Relaxed structures from a DFT study of gaseous MeSH; name: methanethiol

They can include metastable forms and fragments. An ion may have rearranged or come apart. Learned potentials proposed many of the starting structures.

The neutral form of the molecule with SMILES CS (1 C, 4 H and 1 S atoms, singlet), relaxed in ωB97X-D3(BJ):
6
pbc="F F F"
C -0.492 -0.007 -0.014
S 1.169 -0.621 -0.381
H -0.653 0.983 -0.44
H -1.188 -0.705 -0.481
H -0.683 0.009 1.059
H 1.846 0.341 0.258

The cation of the molecule with SMILES CS (1 C, 4 H and 1 S atoms, charge +1, doublet), relaxed in ωB97X-D3(BJ):
6
pbc="F F F"
C -0.501 0.055 0.039
S 0.958 -0.883 -0.303
H -0.528 0.919 -0.637
H -1.362 -0.595 -0.106
H -0.444 0.424 1.071
H 1.877 0.081 -0.065
